Relaxed structures from a DFT study of the etch step SOCl2(g) → Cl (on 3 Mo) + SOCl (near the surface, with no covalent bond to it) (SOCl2 breaking its S-Cl bond) on monolayer MoS2, with one top S in 16 missing

They can include metastable forms, forms that only their symmetry keeps from distorting, and reference structures, such as a clean host or a free molecule. Many lattices were held, and may come from another functional. Learned potentials proposed many of the starting structures, and made any amorphous part.

A slab (2 Cl, 16 Mo, 1 O and 32 S atoms), relaxed in r2SCAN+rVV10 with the first atom held:
51
Lattice="12.6927 0 0 -6.3464 10.9922 0 0 0 20" pbc="T T F"
S 1.587 0.916 6.052
S 4.764 6.42 6.049
S 7.894 6.421 6.049
S -3.197 9.198 6.049
S 6.329 9.176 5.997
S 4.748 0.935 6.103
S 7.913 0.934 6.105
S 11.074 0.915 6.055
S -0.017 3.679 6.08
S 3.167 3.674 6.093
S 6.33 3.674 6.103
S 9.494 3.673 6.094
S -1.605 6.429 6.079
S 1.572 6.428 6.079
S -0.016 9.186 6.092
S 3.164 9.197 6.052
Mo -0.016 1.816 7.61
Mo 3.152 1.836 7.646
Mo 9.509 1.836 7.648
Mo -1.608 4.593 7.637
Mo 1.575 4.593 7.636
Mo 4.751 4.606 7.647
Mo 7.91 4.605 7.646
Mo -0.017 7.349 7.635
Mo -3.218 7.361 7.607
Mo 3.184 7.359 7.608
Mo 6.328 7.398 7.562
Mo -4.826 10.065 7.565
Mo -1.615 10.093 7.643
Mo 1.583 10.092 7.646
Mo 4.793 10.063 7.569
Mo 6.33 1.848 7.664
S 1.524 0.858 9.163
S 4.732 0.924 9.211
S 7.928 0.924 9.211
S 11.139 0.857 9.166
S -0.016 3.658 9.176
S 3.154 3.681 9.2
S 6.331 3.694 9.212
S 9.506 3.683 9.201
S -1.624 6.441 9.175
S 1.59 6.439 9.175
S 4.785 6.505 9.16
S 7.873 6.504 9.154
S -3.276 9.175 9.157
S -0.018 9.171 9.198
S 3.244 9.17 9.163
Cl 6.532 9.079 11.45
O 6.488 6.328 12.314
Cl -3.586 7.518 12.466
S 7.04 7.557 12.812

A slab (2 Cl, 16 Mo, 1 O and 32 S atoms), relaxed in r2SCAN+rVV10 with the first atom held:
51
Lattice="12.6927 0 0 -6.3464 10.9922 0 0 0 20" pbc="T T F"
S 1.587 0.916 6.052
S -3.148 9.13 6.048
S 4.767 0.897 6.069
S 7.938 0.895 6.083
S 11.1 0.873 6.104
S -0.002 3.637 6.084
S 6.35 3.645 6.083
S 9.518 3.638 6.091
S 3.178 3.652 6.071
S -1.587 6.385 6.081
S 1.598 6.394 6.082
S 4.782 6.398 6.098
S 7.913 6.392 6.101
S 0.012 9.135 6.071
S 3.19 9.15 6.096
S 6.345 9.137 6.148
Mo -0.002 1.805 7.641
Mo 3.175 1.817 7.619
Mo 6.348 1.81 7.633
Mo -1.583 4.559 7.639
Mo 1.59 4.558 7.633
Mo 4.758 4.553 7.64
Mo 7.931 4.555 7.648
Mo -3.174 7.306 7.636
Mo 0.003 7.306 7.632
Mo 3.18 7.309 7.648
Mo -1.578 10.049 7.62
Mo -4.702 10.078 7.57
Mo 1.582 10.053 7.638
Mo 9.516 1.807 7.65
Mo 6.342 7.287 7.682
Mo 4.736 10.055 7.68
S 1.599 0.882 9.173
S 4.756 0.891 9.175
S 7.922 0.893 9.198
S 11.102 0.909 9.208
S 0.005 3.641 9.192
S 3.17 3.634 9.188
S 6.342 3.633 9.198
S 9.523 3.643 9.198
S -1.583 6.393 9.19
S 1.585 6.388 9.193
S 4.745 6.362 9.205
S 7.953 6.377 9.204
S -3.173 9.145 9.177
S -0.007 9.136 9.187
S 3.14 9.138 9.205
Cl 6.239 9.078 9.411
O 3.376 7.23 12.228
S 4.499 8.171 12.224
Cl 6.284 7.152 12.53

A slab (2 Cl, 16 Mo, 1 O and 32 S atoms), relaxed in r2SCAN+rVV10 with the first atom held:
51
Lattice="12.6927 0 0 -6.3464 10.9922 0 0 0 20" pbc="T T F"
S 1.587 0.916 6.052
S 6.329 9.175 6.006
S 4.751 0.936 6.102
S 7.915 0.937 6.105
S 11.074 0.915 6.057
S -0.018 3.678 6.083
S 3.167 3.676 6.093
S 6.333 3.678 6.107
S 9.493 3.675 6.1
S -1.607 6.429 6.084
S 1.571 6.429 6.081
S 4.767 6.423 6.054
S 7.894 6.423 6.06
S -3.196 9.197 6.054
S -0.016 9.185 6.092
S 3.164 9.198 6.053
Mo -0.015 1.816 7.612
Mo 3.154 1.838 7.645
Mo -1.608 4.593 7.642
Mo 1.575 4.593 7.637
Mo 4.75 4.606 7.648
Mo -0.016 7.349 7.638
Mo -3.217 7.362 7.615
Mo 3.184 7.359 7.61
Mo 6.328 7.399 7.574
Mo -4.822 10.066 7.569
Mo -1.613 10.094 7.645
Mo 1.582 10.093 7.645
Mo 4.79 10.064 7.572
Mo 6.332 1.849 7.664
Mo 9.51 1.837 7.652
Mo 7.91 4.606 7.654
S 1.53 0.863 9.162
S 4.734 0.926 9.21
S 7.928 0.924 9.213
S 11.139 0.856 9.169
S -0.015 3.657 9.179
S 3.154 3.681 9.2
S 6.328 3.693 9.215
S 9.508 3.681 9.206
S -1.622 6.44 9.18
S 1.591 6.439 9.177
S 4.781 6.501 9.165
S 7.876 6.508 9.17
S -3.271 9.177 9.163
S -0.016 9.173 9.199
S 3.238 9.172 9.162
S 6.647 9.362 11.513
O 5.399 8.662 11.641
Cl 0.167 0.118 12.663
Cl -4.628 8.346 12.678

A slab (2 Cl, 16 Mo, 1 O and 32 S atoms), relaxed in r2SCAN+rVV10 with the first atom held:
51
Lattice="12.6927 0 0 -6.3464 10.9922 0 0 0 20" pbc="T T F"
S 1.587 0.916 6.052
S 3.16 9.197 6.049
S 6.329 9.174 5.997
S 4.746 0.935 6.104
S 7.91 0.936 6.103
S 11.072 0.917 6.051
S -0.017 3.68 6.08
S 3.166 3.676 6.095
S 6.329 3.677 6.106
S 9.49 3.678 6.095
S -1.607 6.429 6.081
S 1.57 6.429 6.08
S 4.765 6.423 6.054
S 7.892 6.424 6.056
S -3.197 9.198 6.052
S -0.019 9.187 6.093
Mo -0.016 1.817 7.607
Mo 3.151 1.838 7.647
Mo 9.505 1.839 7.646
Mo -1.609 4.593 7.638
Mo 1.574 4.594 7.637
Mo 4.749 4.607 7.649
Mo 7.908 4.608 7.65
Mo -0.018 7.35 7.637
Mo -3.218 7.361 7.611
Mo 3.183 7.361 7.609
Mo 6.328 7.402 7.57
Mo -4.827 10.063 7.566
Mo -1.617 10.094 7.646
Mo 1.581 10.093 7.645
Mo 4.79 10.062 7.563
Mo 6.329 1.848 7.664
S 1.524 0.857 9.162
S 4.731 0.925 9.212
S 7.927 0.924 9.211
S 11.134 0.856 9.155
S -0.017 3.656 9.177
S 3.152 3.683 9.201
S 6.329 3.693 9.213
S 9.505 3.682 9.201
S -1.624 6.44 9.176
S 1.589 6.44 9.176
S 4.781 6.507 9.165
S 7.874 6.509 9.167
S -3.278 9.174 9.162
S -0.017 9.173 9.199
S 3.243 9.174 9.161
Cl 6.335 9.269 11.508
S 12.229 0.19 12.275
O 10.876 0.158 12.751
Cl 0.801 0.133 13.944

A slab (2 Cl, 16 Mo, 1 O and 32 S atoms), relaxed in r2SCAN+rVV10 with the first atom held:
51
Lattice="12.6927 0 0 -6.3464 10.9922 0 0 0 20" pbc="T T F"
S 1.587 0.916 6.052
S -3.195 9.196 6.05
S 6.33 9.174 5.997
S 4.749 0.935 6.103
S 7.913 0.934 6.105
S 11.075 0.915 6.053
S -0.016 3.678 6.08
S 3.168 3.674 6.094
S 6.33 3.674 6.105
S 9.494 3.674 6.094
S -1.603 6.427 6.078
S 1.574 6.428 6.081
S 4.767 6.421 6.055
S 7.893 6.421 6.052
S -0.014 9.186 6.092
S 3.165 9.197 6.054
Mo -0.016 1.816 7.609
Mo 3.153 1.836 7.647
Mo 9.509 1.836 7.647
Mo -1.607 4.593 7.637
Mo 1.576 4.592 7.637
Mo 4.751 4.605 7.649
Mo 7.911 4.605 7.647
Mo -0.016 7.348 7.636
Mo -3.216 7.356 7.607
Mo 3.186 7.359 7.611
Mo 6.332 7.4 7.569
Mo -4.825 10.063 7.564
Mo -1.612 10.093 7.643
Mo 1.584 10.092 7.647
Mo 4.794 10.063 7.568
Mo 6.331 1.847 7.665
S 1.524 0.857 9.162
S 4.731 0.922 9.212
S 7.93 0.924 9.212
S 11.137 0.858 9.162
S -0.016 3.657 9.176
S 3.154 3.681 9.201
S 6.331 3.692 9.213
S 9.508 3.681 9.2
S -1.623 6.439 9.176
S 1.591 6.439 9.176
S 4.786 6.504 9.165
S 7.878 6.504 9.163
S -3.273 9.172 9.152
S -0.015 9.171 9.199
S 3.247 9.171 9.165
Cl 6.371 9.136 11.561
S -4.494 9.882 12.31
Cl -3.54 8.041 12.633
O -4.754 10.472 13.591
